Relaxed point defects in Cd3TeSe2 (P3m1)

Each is one defect in a periodic cell, named by the atoms that it adds and removes. Nearby atoms may have rearranged, and its site needn't be the most stable one. Unless it was free, the lattice is the bulk crystal's, which may come from another functional.

One Se vacancy (Cd27Se17Te9, charge -2), relaxed in r2SCAN+rVV10:
53
Lattice="-13.2351 0 0 -6.6176 -11.4619 0 -6.6176 3.8206 10.8115" pbc="T T T"
Cd -6.619 -3.811 0.041
Cd -8.825 -7.65 0.075
Cd -17.64 -7.649 0.07
Cd -19.852 -11.36 0.251
Te -13.238 -7.731 2.79
Te -15.4 -3.76 2.786
Te -11.073 -3.76 2.787
Te -8.826 -0.012 2.786
Te -4.4 -0.008 2.789
Te -17.725 -7.689 2.891
Te -8.744 -7.687 2.896
Te -6.617 -3.854 2.871
Te -13.23 0.435 3.088
Cd -13.236 -5.16 3.87
Cd -17.564 -5.118 3.911
Cd -8.906 -5.114 3.91
Cd -6.611 -1.276 3.924
Cd -15.327 -1.198 3.891
Cd -11.133 -1.198 3.893
Cd -15.486 -8.928 3.989
Cd -10.986 -8.923 3.989
Cd -19.848 -8.412 4.845
Se -13.237 -5.223 6.527
Se -15.417 -1.31 6.533
Se -11.052 -1.308 6.535
Se -15.662 -9.068 6.622
Se -10.815 -9.069 6.621
Se -17.585 -5.064 6.555
Se -8.889 -5.067 6.555
Se -6.619 -1.218 6.574
Cd -19.852 -6.564 6.904
Cd -15.463 -6.505 7.34
Cd -11.012 -6.507 7.339
Cd -13.235 -2.651 7.315
Cd -14.642 1.207 7.314
Cd -11.819 1.217 7.31
Cd -6.619 1.389 7.335
Cd -17.633 -2.523 7.353
Cd -8.838 -2.526 7.352
Se -19.852 -6.426 9.706
Se -15.428 1.263 9.932
Se -11.046 1.263 9.932
Se -24.264 -6.375 10.018
Se -15.441 -6.374 10.019
Se -13.235 -2.558 9.996
Se -22.043 -2.545 10.017
Se -17.659 -2.547 10.019
Se -19.853 1.404 10.027
Cd -19.851 -3.933 10.74
Cd -22.002 -7.653 10.763
Cd -17.702 -7.653 10.764
Cd -17.658 0.039 10.765
Cd -8.813 0.04 10.764

One Se vacancy (Cd27Se17Te9, charge -1, atomic moments summing to 0.5 μB), loosely relaxed in r2SCAN+rVV10:
53
Lattice="-13.2351 0 0 -6.6176 -11.4619 0 -6.6176 3.8206 10.8115" pbc="T T T"
Cd -6.619 -3.81 0.015
Cd -17.68 -7.666 0.149
Cd -19.852 -11.38 0.215
Cd -8.789 -7.667 0.153
Te -13.236 -7.704 2.778
Te -15.429 -3.784 2.756
Te -11.043 -3.783 2.755
Te -6.615 -3.833 2.839
Te -8.825 -0.007 2.791
Te -4.405 -0.004 2.79
Te -17.796 -7.73 2.994
Te -8.675 -7.724 2.999
Te -13.233 0.34 3.063
Cd -13.235 -5.129 3.846
Cd -17.592 -5.12 3.897
Cd -8.876 -5.113 3.897
Cd -6.614 -1.271 3.93
Cd -15.363 -1.24 3.886
Cd -11.102 -1.24 3.887
Cd -15.473 -8.913 3.952
Cd -10.997 -8.911 3.952
Cd -19.852 -8.697 4.924
Se -13.236 -5.179 6.507
Se -17.609 -5.075 6.547
Se -8.863 -5.076 6.547
Se -15.405 -1.274 6.536
Se -11.065 -1.274 6.536
Se -15.613 -9.018 6.597
Se -10.857 -9.02 6.597
Se -6.618 -1.24 6.584
Cd -19.852 -6.523 7.013
Cd -14.882 1.329 7.189
Cd -11.58 1.33 7.189
Cd -13.236 -2.625 7.344
Cd -15.449 -6.452 7.356
Cd -11.024 -6.454 7.355
Cd -17.62 -2.525 7.381
Cd -8.848 -2.526 7.382
Cd -6.617 1.345 7.359
Se -19.853 -6.421 9.752
Se -15.391 1.286 9.857
Se -11.08 1.285 9.857
Se -24.267 -6.369 10.028
Se -15.438 -6.368 10.03
Se -22.084 -2.567 10.042
Se -17.62 -2.567 10.042
Se -13.236 -2.563 10.02
Se -19.853 1.375 10.032
Cd -19.851 -3.905 10.739
Cd -17.622 0.032 10.727
Cd -8.847 0.032 10.728
Cd -15.399 3.806 10.773
Cd -11.07 3.806 10.773

One Te vacancy (Cd27Se18Te8, charge +2), relaxed in r2SCAN+rVV10:
53
Lattice="-13.2351 0 0 -6.6176 -11.4619 0 -6.6176 3.8206 10.8115" pbc="T T T"
Cd -13.233 -7.649 0.031
Cd -6.617 -3.819 0.045
Te -17.618 -7.703 2.788
Te -8.853 -7.701 2.788
Te -13.235 -7.639 2.836
Te -15.369 -3.821 2.795
Te -11.1 -3.819 2.795
Te -6.617 -3.802 2.839
Te -8.861 0.08 2.795
Te -4.363 0.083 2.792
Cd -17.621 -5.116 3.857
Cd -8.849 -5.114 3.856
Cd -6.611 -1.214 3.855
Cd -15.405 -8.88 4.011
Cd -11.065 -8.88 4.01
Cd -13.233 -5.141 4.002
Cd -19.855 -8.439 4.131
Cd -15.869 -1.519 4.131
Cd -10.593 -1.52 4.129
Se -17.671 -5.085 6.501
Se -8.797 -5.083 6.499
Se -6.616 -1.297 6.5
Se -19.852 -8.93 6.64
Se -15.408 -8.897 6.613
Se -11.06 -8.897 6.612
Se -13.233 -5.133 6.605
Se -15.437 -1.275 6.642
Se -11.031 -1.275 6.639
Cd -19.852 -6.342 7.402
Cd -15.502 -6.333 7.354
Cd -10.964 -6.333 7.352
Cd -17.682 -2.574 7.399
Cd -13.233 -2.607 7.361
Cd -8.787 -2.572 7.399
Cd -6.616 1.196 7.364
Cd -15.489 1.292 7.364
Cd -10.979 1.291 7.363
Se -19.85 -6.364 10.032
Se -24.227 -6.343 10.012
Se -15.471 -6.345 10.014
Se -22.049 -2.552 10.032
Se -17.653 -2.554 10.032
Se -13.233 -2.516 9.996
Se -19.851 1.232 10.025
Se -15.422 1.263 10
Se -11.047 1.262 9.999
Cd -13.23 -7.642 10.209
Cd -15.412 -3.784 10.778
Cd -11.054 -3.782 10.779
Cd -17.598 -0.006 10.788
Cd -8.869 -0.003 10.788
Cd -15.42 3.778 10.787
Cd -11.044 3.777 10.784

One Te vacancy (Cd27Se18Te8, charge -2), relaxed in r2SCAN+rVV10:
53
Lattice="-13.2351 0 0 -6.6176 -11.4619 0 -6.6176 3.8206 10.8115" pbc="T T T"
Cd -13.234 -7.647 0.009
Cd -6.615 -3.812 0.002
Cd -17.584 -7.618 0.112
Cd -8.884 -7.617 0.113
Cd -15.391 -3.741 0.087
Cd -11.074 -3.74 0.086
Cd -8.84 0.034 0.126
Cd -4.393 0.035 0.124
Cd -19.85 -11.187 0.306
Cd -19.851 -10.008 2.787
Te -13.235 -7.735 2.845
Te -6.615 -3.788 2.832
Te -17.817 -7.788 2.914
Te -8.655 -7.788 2.915
Te -15.432 -3.694 2.914
Te -11.034 -3.693 2.914
Te -9.095 -0.146 2.954
Te -4.138 -0.141 2.953
Cd -15.51 -8.988 3.902
Cd -10.96 -8.985 3.905
Cd -17.648 -5.16 3.898
Cd -8.817 -5.159 3.898
Cd -13.233 -5.133 3.857
Cd -6.614 -1.189 3.899
Cd -14.66 -1.059 3.952
Cd -11.811 -1.06 3.951
Se -19.851 -8.968 6.239
Se -17.7 -5.083 6.548
Se -13.233 -5.079 6.529
Se -8.764 -5.081 6.547
Se -15.462 -8.916 6.565
Se -11.004 -8.915 6.566
Se -15.435 -1.256 6.566
Se -11.034 -1.255 6.565
Se -6.615 -1.202 6.568
Cd -19.85 -6.556 7.321
Cd -15.464 -6.351 7.33
Cd -10.999 -6.35 7.329
Cd -17.641 -2.523 7.357
Cd -13.234 -2.525 7.415
Cd -8.825 -2.519 7.354
Cd -15.321 1.316 7.356
Cd -11.144 1.318 7.357
Cd -6.615 1.347 7.458
Se -19.852 -6.392 10.015
Se -24.196 -6.3 9.966
Se -15.507 -6.299 9.967
Se -22.031 -2.47 10.03
Se -17.674 -2.47 10.032
Se -15.446 1.312 10.021
Se -11.02 1.312 10.021
Se -13.235 -2.564 10.07
Se -19.851 1.489 10.12

One Te vacancy (Cd27Se18Te8, charge -1, atomic moments summing to 0.5 μB), loosely relaxed in r2SCAN+rVV10:
53
Lattice="-13.2351 0 0 -6.6176 -11.4619 0 -6.6176 3.8206 10.8115" pbc="T T T"
Cd -6.614 -3.806 0.008
Cd -17.601 -7.6 0.11
Cd -8.864 -7.6 0.108
Cd -15.405 -3.757 0.062
Cd -11.059 -3.756 0.063
Cd -8.815 0.021 0.085
Cd -4.415 0.021 0.084
Cd -19.849 -11.229 0.382
Te -13.239 -7.69 2.799
Te -6.614 -3.811 2.843
Te -17.812 -7.794 2.915
Te -8.662 -7.794 2.914
Te -15.422 -3.682 2.895
Te -11.042 -3.683 2.895
Te -9.019 -0.104 2.919
Te -4.212 -0.099 2.918
Cd -19.855 -9.914 3.329
Cd -14.805 -1.013 3.827
Cd -11.664 -1.013 3.824
Cd -15.478 -8.953 3.908
Cd -10.998 -8.949 3.911
Cd -17.634 -5.153 3.92
Cd -8.827 -5.154 3.92
Cd -13.233 -5.119 3.882
Cd -6.614 -1.232 3.942
Se -19.852 -9.008 6.201
Se -13.233 -5.087 6.546
Se -15.408 -1.258 6.474
Se -11.061 -1.257 6.473
Se -15.453 -8.917 6.57
Se -11.015 -8.916 6.571
Se -17.658 -5.106 6.567
Se -8.807 -5.105 6.567
Se -6.616 -1.213 6.597
Cd -19.85 -6.54 7.253
Cd -17.614 -2.526 7.326
Cd -8.854 -2.525 7.325
Cd -15.348 1.289 7.328
Cd -11.12 1.289 7.328
Cd -15.428 -6.374 7.399
Cd -11.036 -6.372 7.399
Cd -13.234 -2.523 7.391
Cd -6.616 1.343 7.481
Se -19.851 -6.397 9.948
Se -22.052 -2.481 10.004
Se -17.65 -2.481 10.005
Se -13.233 -2.549 10.047
Se -15.439 1.304 9.993
Se -11.026 1.304 9.993
Se -24.246 -6.323 10.059
Se -15.454 -6.323 10.059
Se -19.85 1.476 10.15
Cd -19.85 -3.827 10.766

One interstitial Se atom (Cd27Se19Te9, charge -2), relaxed in r2SCAN+rVV10:
55
Lattice="-13.2351 0 0 -6.6176 -11.4619 0 -6.6176 3.8206 10.8115" pbc="T T T"
Cd -15.451 -11.405 0.012
Cd -11.016 -11.4 0.016
Cd -17.588 -7.681 0
Cd -8.878 -7.68 0.001
Cd -13.234 -7.646 0.012
Cd -15.367 -3.853 0.012
Cd -11.097 -3.852 0.007
Cd -13.234 -0.001 0.021
Te -17.581 -7.638 2.797
Te -13.235 -7.643 2.845
Te -8.888 -7.641 2.798
Te -15.41 -3.916 2.806
Te -11.062 -3.917 2.801
Te -6.619 -3.804 2.773
Te -13.234 -0.029 2.817
Te -8.786 0.076 2.806
Te -4.449 0.079 2.809
Cd -19.85 -8.876 3.776
Cd -15.513 -1.337 3.774
Cd -10.954 -1.341 3.773
Cd -17.671 -5.1 3.9
Cd -8.802 -5.101 3.898
Cd -6.617 -1.269 3.892
Cd -15.434 -8.899 4.005
Cd -11.035 -8.896 4.01
Cd -13.235 -5.122 4.018
Se -19.855 -8.668 6.335
Se -15.647 -1.386 6.343
Se -10.823 -1.385 6.34
Se -17.623 -5.112 6.522
Se -8.85 -5.111 6.521
Se -6.618 -1.247 6.516
Se -15.462 -8.927 6.615
Se -11.009 -8.926 6.619
Se -13.235 -5.047 6.624
Cd -19.855 -6.301 7.307
Cd -17.706 -2.585 7.289
Cd -8.768 -2.583 7.288
Cd -15.432 -6.37 7.358
Cd -11.039 -6.369 7.359
Cd -13.233 -2.461 7.399
Cd -15.387 1.241 7.4
Cd -11.083 1.251 7.403
Cd -6.618 1.269 7.357
Se -13.231 0.018 8.173
Se -22.027 -2.562 9.948
Se -17.676 -2.563 9.949
Se -24.273 -6.374 9.99
Se -15.43 -6.373 9.989
Se -19.852 -6.343 9.963
Se -19.851 1.287 9.988
Se -13.233 -2.771 10.159
Se -15.642 1.379 10.17
Se -10.821 1.383 10.174
Cd -13.227 -0.007 10.756

One interstitial Se atom (Cd27Se19Te9, charge -1, atomic moments summing to 0.7 μB), relaxed in r2SCAN+rVV10:
55
Lattice="-13.2351 0 0 -6.6176 -11.4619 0 -6.6176 3.8206 10.8115" pbc="T T T"
Cd -17.566 -7.734 0.024
Cd -13.232 -7.673 0.018
Cd -8.896 -7.725 0.019
Cd -15.358 -3.857 0.021
Cd -11.09 -3.856 0.013
Cd -13.234 -0.001 0.02
Te -17.577 -7.63 2.815
Te -13.236 -7.636 2.835
Te -8.894 -7.629 2.811
Te -15.418 -3.845 2.82
Te -11.05 -3.84 2.815
Te -6.618 -3.82 2.782
Te -13.237 0.009 2.822
Te -8.804 0.04 2.779
Te -4.439 0.047 2.78
Cd -19.854 -8.848 3.782
Cd -15.489 -1.28 3.841
Cd -17.65 -5.087 3.902
Cd -8.821 -5.087 3.899
Cd -10.989 -1.278 3.852
Cd -6.619 -1.271 3.873
Cd -15.421 -8.924 3.964
Cd -11.049 -8.919 3.965
Cd -13.232 -5.103 3.962
Se -19.857 -8.657 6.362
Se -15.633 -1.317 6.43
Se -10.855 -1.311 6.444
Se -17.617 -5.071 6.526
Se -8.858 -5.065 6.523
Se -6.624 -1.247 6.499
Se -15.436 -8.905 6.579
Se -11.037 -8.905 6.58
Se -13.236 -5.067 6.577
Cd -19.857 -6.249 7.305
Cd -17.72 -2.553 7.337
Cd -8.761 -2.551 7.344
Cd -15.404 1.327 7.327
Cd -11.067 1.341 7.348
Cd -15.437 -6.357 7.353
Cd -11.034 -6.356 7.354
Cd -13.246 -2.551 7.444
Cd -6.618 1.261 7.365
Se -13.232 -0.019 8.162
Se -24.254 -6.415 9.984
Se -19.852 -6.367 9.957
Se -15.445 -6.409 9.983
Se -22.027 -2.57 9.989
Se -17.675 -2.569 9.984
Se -19.845 1.284 9.995
Se -15.588 1.297 10.071
Se -10.854 1.306 10.088
Se -13.229 -2.834 10.17
Cd -17.651 -7.642 10.791
Cd -13.213 -0.12 10.789
Cd -15.43 3.811 10.787

One interstitial Te atom (Cd27Se18Te10, charge -2), loosely relaxed in r2SCAN+rVV10:
55
Lattice="-13.2351 0 0 -6.6176 -11.4619 0 -6.6176 3.8206 10.8115" pbc="T T T"
Cd -13.24 -7.845 0.041
Cd -8.916 -0.164 0.035
Cd -13.23 -0.109 0.026
Cd -15.291 -4.057 0.297
Cd -11.335 -3.988 0.353
Te -17.59 -7.765 2.273
Te -6.556 -3.975 2.677
Te -8.87 -7.706 2.765
Te -13.304 -0.212 2.849
Te -4.444 -0.098 2.766
Te -13.241 -7.65 2.852
Te -8.792 -0.033 2.852
Te -15.651 -4.18 3.062
Te -11.129 -3.937 3.113
Cd -19.799 -9.014 3.555
Cd -11.055 -9.036 3.843
Cd -15.561 -8.88 3.813
Cd -15.568 -1.546 3.847
Cd -6.614 -1.478 3.849
Cd -8.749 -5.16 3.878
Cd -10.987 -1.307 3.955
Cd -17.984 -5.636 4.176
Cd -13.351 -5.192 4.213
Se -18.736 -7.9 5.612
Se -11.186 -8.832 6.462
Se -15.219 -8.71 6.455
Se -8.796 -5.209 6.526
Se -6.611 -1.268 6.476
Se -15.695 -1.234 6.45
Se -10.79 -1.196 6.558
Se -17.592 -4.912 6.77
Se -13.221 -4.735 6.761
Cd -11.151 -6.273 7.244
Cd -8.73 -2.665 7.255
Cd -19.807 -6.421 7.43
Cd -15.349 -6.169 7.39
Cd -6.658 1.228 7.36
Cd -10.627 1.408 7.385
Cd -17.717 -2.467 7.523
Cd -13.272 -1.611 7.483
Cd -16.051 1.151 7.644
Te -13.338 1.389 7.916
Se -24.283 -6.537 9.872
Se -21.915 -2.637 9.889
Se -15.398 -6.4 10.038
Se -13.218 -2.533 9.962
Se -19.917 1.171 10.015
Se -19.883 -6.559 10.055
Se -17.705 -2.611 10.147
Se -10.632 1.166 10.15
Cd -10.968 -3.915 10.35
Se -15.858 1.094 10.335
Cd -13.197 0.141 10.539
Cd -15.399 -3.83 10.761
Cd -10.957 3.696 10.769

Cd in place of one Se atom (Cd28Se17Te9, charge +2), relaxed in r2SCAN+rVV10:
54
Lattice="-13.2351 0 0 -6.6176 -11.4619 0 -6.6176 3.8206 10.8115" pbc="T T T"
Cd -8.827 -7.616 0
Cd -11.031 -3.81 0.01
Cd -11.03 -11.018 0.115
Cd -17.646 -7.684 0.072
Cd -15.144 -4 0.087
Cd -6.925 -4.005 0.081
Cd -13.212 0.013 0.08
Cd -8.847 0.012 0.083
Cd -4.415 -2.538 0.677
Te -13.219 -7.641 2.804
Te -8.838 -7.641 2.806
Te -11.029 -3.807 2.817
Te -17.645 -7.662 2.862
Te -15.415 -3.842 2.874
Te -6.641 -3.843 2.868
Te -13.209 0.032 2.868
Te -8.85 0.028 2.871
Te -4.413 -0.026 2.866
Cd -19.889 -8.88 3.946
Cd -15.4 -8.882 3.948
Cd -17.646 -5.138 3.939
Cd -15.377 -1.27 3.931
Cd -6.682 -1.274 3.934
Cd -11.029 -8.879 3.955
Cd -13.157 -5.141 3.979
Cd -8.899 -5.139 3.977
Cd -11.031 -1.302 3.963
Se -19.88 -8.895 6.593
Se -15.414 -8.895 6.595
Se -11.031 -8.927 6.569
Se -17.648 -5.072 6.558
Se -13.224 -5.112 6.591
Se -8.837 -5.111 6.59
Se -15.453 -1.286 6.55
Se -11.03 -1.309 6.609
Se -6.608 -1.287 6.552
Cd -11.029 1.272 6.859
Cd -19.835 -6.331 7.346
Cd -15.461 -6.331 7.349
Cd -13.278 -2.568 7.341
Cd -8.781 -2.568 7.343
Cd -15.462 1.233 7.342
Cd -6.598 1.232 7.347
Cd -11.03 -6.397 7.403
Cd -17.647 -2.546 7.377
Se -24.264 -6.377 10.035
Se -19.906 -6.341 9.995
Se -15.39 -6.339 9.997
Se -22.084 -2.588 9.988
Se -13.21 -2.591 9.985
Se -17.648 -2.526 10.012
Se -19.834 1.312 9.995
Se -15.464 1.313 9.991
Cd -19.85 -3.798 10.81

Cd in place of one Se atom (Cd28Se17Te9, charge -2), loosely relaxed in r2SCAN+rVV10:
54
Lattice="-13.2351 0 0 -6.6176 -11.4619 0 -6.6176 3.8206 10.8115" pbc="T T T"
Cd -15.462 -11.423 0.084
Cd -13.214 -7.541 0.095
Cd -11.179 -3.888 0.103
Cd -8.785 -7.673 0.325
Te -17.401 -7.553 2.675
Te -13.171 -0.09 2.743
Te -4.41 -0.015 2.737
Te -15.483 -3.777 2.769
Te -6.618 -3.819 2.768
Te -13.005 -7.629 2.904
Te -10.996 -4.037 2.89
Te -8.872 0.034 2.929
Te -8.314 -7.907 3.123
Cd -10.751 -8.956 3.938
Cd -8.708 -5.291 3.93
Cd -11.033 -1.474 3.892
Cd -6.614 -1.278 3.899
Cd -15.421 -1.24 3.931
Cd -15.262 -8.835 3.968
Cd -17.672 -5.093 3.955
Cd -13.336 -5.077 3.98
Cd -18.97 -9.27 4.21
Se -9.055 -4.883 6.514
Se -11.089 -1.445 6.527
Se -6.545 -1.269 6.539
Se -11.063 -8.956 6.566
Se -15.47 -8.906 6.596
Cd -20.115 -8.668 6.624
Se -17.712 -5.074 6.574
Se -13.355 -5.109 6.606
Se -15.464 -1.224 6.556
Cd -11.242 1.191 6.685
Cd -11.101 -6.396 7.302
Cd -6.656 1.273 7.331
Cd -15.559 -6.367 7.419
Cd -20.109 -6.161 7.365
Cd -17.565 -2.579 7.385
Cd -13.342 -2.563 7.408
Cd -8.786 -2.41 7.374
Cd -15.432 1.289 7.616
Se -11.167 1.332 9.597
Se -24.286 -6.359 9.964
Se -22.01 -2.434 10.011
Se -19.929 1.251 9.984
Se -15.49 -6.341 10.072
Se -19.925 -6.246 10.087
Se -17.56 -2.592 10.066
Se -13.278 -2.537 10.057
Se -15.599 1.266 10.266
Cd -10.995 -3.785 10.685
Cd -13.237 0.074 10.72
Cd -9.038 0.153 10.729
Cd -11.122 3.769 10.7
Cd -13.265 -7.656 10.75

Cd in place of one Se atom (Cd28Se17Te9, charge -4), relaxed in r2SCAN+rVV10:
54
Lattice="-13.2351 0 0 -6.6176 -11.4619 0 -6.6176 3.8206 10.8115" pbc="T T T"
Cd -13.23 -0.019 0.028
Cd -13.231 -7.403 0.105
Cd -17.647 -7.633 0.23
Cd -8.824 -7.626 0.219
Te -15.47 -3.866 2.802
Te -11 -3.88 2.773
Te -6.609 -3.826 2.806
Te -8.822 -0.014 2.826
Te -4.403 0 2.825
Te -13.226 0.09 2.846
Te -13.244 -7.523 2.902
Te -17.92 -7.85 3.032
Te -8.563 -7.836 3.017
Cd -15.486 -8.867 3.876
Cd -10.991 -8.849 3.87
Cd -17.651 -5.241 3.888
Cd -8.812 -5.227 3.876
Cd -15.382 -1.311 3.906
Cd -11.077 -1.333 3.889
Cd -13.231 -4.984 4.045
Cd -6.607 -1.288 3.957
Cd -19.847 -9.365 5.061
Se -15.299 -8.851 6.517
Se -11.211 -8.811 6.51
Se -17.67 -5.111 6.537
Se -8.832 -5.074 6.525
Se -15.486 -1.407 6.542
Se -10.991 -1.437 6.526
Se -6.61 -1.309 6.595
Cd -15.469 1.345 6.6
Se -13.253 -5.052 6.667
Cd -11.038 1.301 6.673
Cd -19.887 -6.408 7.389
Cd -15.481 -6.351 7.415
Cd -11.012 -6.318 7.416
Cd -17.639 -2.628 7.405
Cd -8.818 -2.598 7.425
Cd -6.623 1.232 7.411
Cd -13.244 -2.499 7.458
Cd -13.252 2.46 7.881
Se -15.356 1.339 9.737
Se -11.067 1.332 9.761
Se -24.237 -6.345 10.07
Se -15.456 -6.344 10.07
Se -22.115 -2.483 10.072
Se -17.588 -2.486 10.056
Se -13.23 -2.526 10.109
Se -19.838 1.25 10.05
Se -19.848 -6.1 10.192
Cd -17.499 0.108 10.733
Cd -21.963 -7.647 10.768
Cd -17.731 -7.644 10.765
Cd -13.217 0.082 10.769
Cd -8.93 0.109 10.767

Cd in place of one Se atom (Cd28Se17Te9, charge -1, atomic moments summing to 0.5 μB), relaxed in r2SCAN+rVV10:
54
Lattice="-13.2351 0 0 -6.6176 -11.4619 0 -6.6176 3.8206 10.8115" pbc="T T T"
Cd -15.481 -11.427 0.088
Cd -13.211 -7.536 0.083
Cd -11.144 -3.886 0.082
Cd -8.758 -7.672 0.298
Te -17.44 -7.566 2.717
Te -13.192 -0.13 2.738
Te -15.493 -3.785 2.772
Te -6.632 -3.815 2.773
Te -4.418 -0.02 2.75
Te -13.013 -7.623 2.878
Te -10.991 -4.024 2.868
Te -8.867 0.04 2.92
Te -8.322 -7.919 3.109
Cd -10.767 -8.949 3.897
Cd -15.26 -8.829 3.943
Cd -8.727 -5.3 3.896
Cd -11.021 -1.466 3.88
Cd -15.446 -1.251 3.94
Cd -6.621 -1.277 3.904
Cd -17.685 -5.079 3.953
Cd -13.328 -5.079 3.952
Cd -18.997 -9.343 4.203
Se -11.125 -8.895 6.525
Se -8.994 -4.934 6.508
Se -11.076 -1.414 6.518
Se -6.559 -1.281 6.544
Se -15.421 -8.864 6.576
Se -17.754 -5.098 6.585
Se -13.349 -5.075 6.582
Se -15.469 -1.187 6.575
Cd -20.123 -8.71 6.673
Cd -11.139 1.236 6.662
Cd -11.104 -6.347 7.324
Cd -6.657 1.254 7.346
Cd -15.546 -6.333 7.417
Cd -17.583 -2.58 7.39
Cd -13.328 -2.541 7.404
Cd -8.8 -2.445 7.37
Cd -20.107 -6.158 7.5
Cd -15.618 1.326 7.596
Se -11.137 1.326 9.597
Se -24.287 -6.353 9.976
Se -22.023 -2.461 10.006
Se -13.264 -2.529 10.05
Se -19.911 1.246 9.991
Se -19.906 -6.269 10.147
Se -15.485 -6.339 10.063
Se -17.551 -2.594 10.059
Se -15.55 1.268 10.224
Cd -11.006 -3.786 10.73
Cd -13.191 0.066 10.744
Cd -9.012 0.121 10.727
Cd -11.085 3.745 10.723
Cd -13.265 -7.655 10.75

Cd in place of one Se atom (Cd28Se17Te9, charge -3, atomic moments summing to 0.5 μB), relaxed in r2SCAN+rVV10:
54
Lattice="-13.2351 0 0 -6.6176 -11.4619 0 -6.6176 3.8206 10.8115" pbc="T T T"
Cd -13.232 -0.012 0.044
Cd -13.235 -7.364 0.122
Cd -17.665 -7.649 0.233
Cd -8.81 -7.645 0.226
Te -15.475 -3.893 2.763
Te -10.993 -3.897 2.766
Te -6.613 -3.828 2.784
Te -8.819 -0.024 2.815
Te -4.407 -0.014 2.811
Te -13.243 -7.517 2.922
Te -13.229 0.109 2.862
Te -8.565 -7.837 3.046
Te -17.923 -7.85 3.053
Cd -15.482 -8.879 3.844
Cd -15.384 -1.34 3.837
Cd -11.079 -1.344 3.836
Cd -11.001 -8.87 3.851
Cd -17.664 -5.229 3.885
Cd -8.798 -5.217 3.892
Cd -6.608 -1.299 3.946
Cd -13.235 -4.968 4.043
Cd -19.868 -9.265 5.031
Se -15.378 -8.883 6.501
Se -11.098 -8.891 6.506
Se -17.634 -5.061 6.53
Se -8.819 -5.067 6.537
Se -15.47 -1.461 6.483
Se -11.016 -1.437 6.485
Se -6.625 -1.287 6.584
Se -13.231 -5.092 6.665
Cd -15.405 1.197 6.758
Cd -11.053 1.215 6.819
Cd -15.479 -6.356 7.409
Cd -10.984 -6.362 7.404
Cd -19.832 -6.313 7.433
Cd -17.664 -2.583 7.425
Cd -8.822 -2.583 7.422
Cd -6.622 1.262 7.376
Cd -13.241 -2.539 7.462
Cd -13.253 2.56 7.946
Se -11.08 1.347 9.75
Se -15.379 1.359 9.731
Se -19.848 1.273 10.018
Se -24.249 -6.347 10.058
Se -15.454 -6.347 10.062
Se -22.138 -2.489 10.07
Se -17.572 -2.483 10.071
Se -13.236 -2.526 10.109
Se -19.854 -6.067 10.216
Cd -17.534 0.113 10.73
Cd -13.238 0.083 10.749
Cd -8.916 0.103 10.732
Cd -21.974 -7.615 10.77
Cd -17.734 -7.614 10.763

Cd in place of one Te atom (Cd28Se18Te8, charge +4), relaxed in r2SCAN+rVV10:
54
Lattice="-13.2351 0 0 -6.6176 -11.4619 0 -6.6176 3.8206 10.8115" pbc="T T T"
Cd -13.243 -7.656 0.049
Cd -6.619 -3.816 0.022
Cd -8.805 0.002 0.005
Cd -4.433 -0.006 0
Cd -13.207 -2.654 1.843
Te -13.248 -7.712 2.844
Te -17.593 -7.611 2.793
Te -8.873 -7.618 2.797
Te -15.474 -3.872 2.82
Te -10.976 -3.933 2.82
Te -6.601 -3.622 2.822
Te -8.928 0.123 2.814
Te -4.332 0.138 2.811
Cd -6.626 -1.045 3.897
Cd -13.245 -5.268 4.043
Cd -17.906 -5.164 4.034
Cd -8.521 -5.172 4.034
Cd -15.451 -8.854 4.069
Cd -11.032 -8.837 4.066
Cd -19.848 -8.447 4.072
Cd -10.529 -1.559 4.179
Cd -15.953 -1.512 4.196
Se -6.619 -1.231 6.537
Se -19.853 -8.906 6.588
Se -13.239 -5.098 6.618
Se -17.689 -5.034 6.601
Se -8.78 -5.032 6.598
Se -15.446 -8.847 6.668
Se -11.028 -8.841 6.665
Se -15.435 -1.26 6.671
Se -11.041 -1.27 6.654
Cd -6.617 1.296 7.165
Cd -15.454 1.309 7.349
Cd -11.02 1.296 7.34
Cd -15.498 -6.281 7.379
Cd -10.975 -6.274 7.373
Cd -13.237 -2.582 7.38
Cd -17.689 -2.503 7.424
Cd -8.786 -2.501 7.422
Cd -19.854 -6.367 7.453
Se -24.205 -6.287 10.029
Se -15.499 -6.297 10.035
Se -22.039 -2.552 10.046
Se -17.673 -2.567 10.047
Se -13.24 -2.492 10.006
Se -19.851 1.316 10.044
Se -15.382 1.327 9.986
Se -11.093 1.323 9.976
Se -19.854 -6.355 10.066
Cd -13.232 -7.49 10.165
Cd -17.458 -0.052 10.668
Cd -9.009 -0.037 10.679
Cd -15.407 -3.747 10.786
Cd -11.066 -3.738 10.783

Cd in place of one Te atom (Cd28Se18Te8, charge -2), loosely relaxed in r2SCAN+rVV10:
54
Lattice="-13.2351 0 0 -6.6176 -11.4619 0 -6.6176 3.8206 10.8115" pbc="T T T"
Cd -11.013 -11.411 0.066
Cd -13.173 -7.627 0.083
Cd -8.796 -7.694 0.171
Cd -11.091 -3.75 0.182
Cd -13.426 -0.372 2.488
Te -17.642 -7.721 2.773
Te -15.59 -4.056 2.785
Te -6.747 -3.888 2.76
Te -8.935 -0.003 2.803
Te -13.024 -7.581 2.891
Te -4.378 -0.126 2.882
Te -8.474 -7.907 2.964
Te -11.081 -3.397 2.99
Cd -9.019 -5.226 3.727
Cd -15.319 -8.865 3.789
Cd -6.717 -1.323 3.823
Cd -10.837 -9.01 3.895
Cd -17.844 -5.223 3.927
Cd -13.198 -4.961 3.865
Cd -15.307 -1.505 3.938
Cd -19.363 -9.575 4.085
Cd -11.358 -0.541 4.324
Se -8.824 -5.119 6.4
Se -15.474 -8.937 6.458
Se -11.04 -8.94 6.529
Se -13.268 -5.106 6.512
Se -17.725 -5.039 6.547
Se -6.591 -1.35 6.468
Se -15.464 -1.294 6.587
Se -19.877 -8.881 6.656
Se -10.994 -1.321 6.816
Cd -15.514 -6.377 7.244
Cd -6.65 1.203 7.228
Cd -11.017 -6.364 7.274
Cd -19.901 -6.336 7.394
Cd -13.281 -2.591 7.394
Cd -8.742 -2.643 7.352
Cd -15.462 1.253 7.389
Cd -11.05 1.294 7.446
Cd -17.631 -2.522 7.496
Se -24.244 -6.349 9.894
Se -15.527 -6.304 9.877
Se -19.85 1.222 9.858
Se -19.859 -6.336 10.048
Se -21.983 -2.586 9.995
Se -13.24 -2.578 10.04
Se -15.469 1.265 10.036
Se -10.998 1.308 10.083
Se -17.583 -2.492 10.157
Cd -13.293 -7.607 10.711
Cd -22.088 -7.628 10.79
Cd -24.219 -3.841 10.775
Cd -22 -0.021 10.798
Cd -13.224 -0.009 10.766
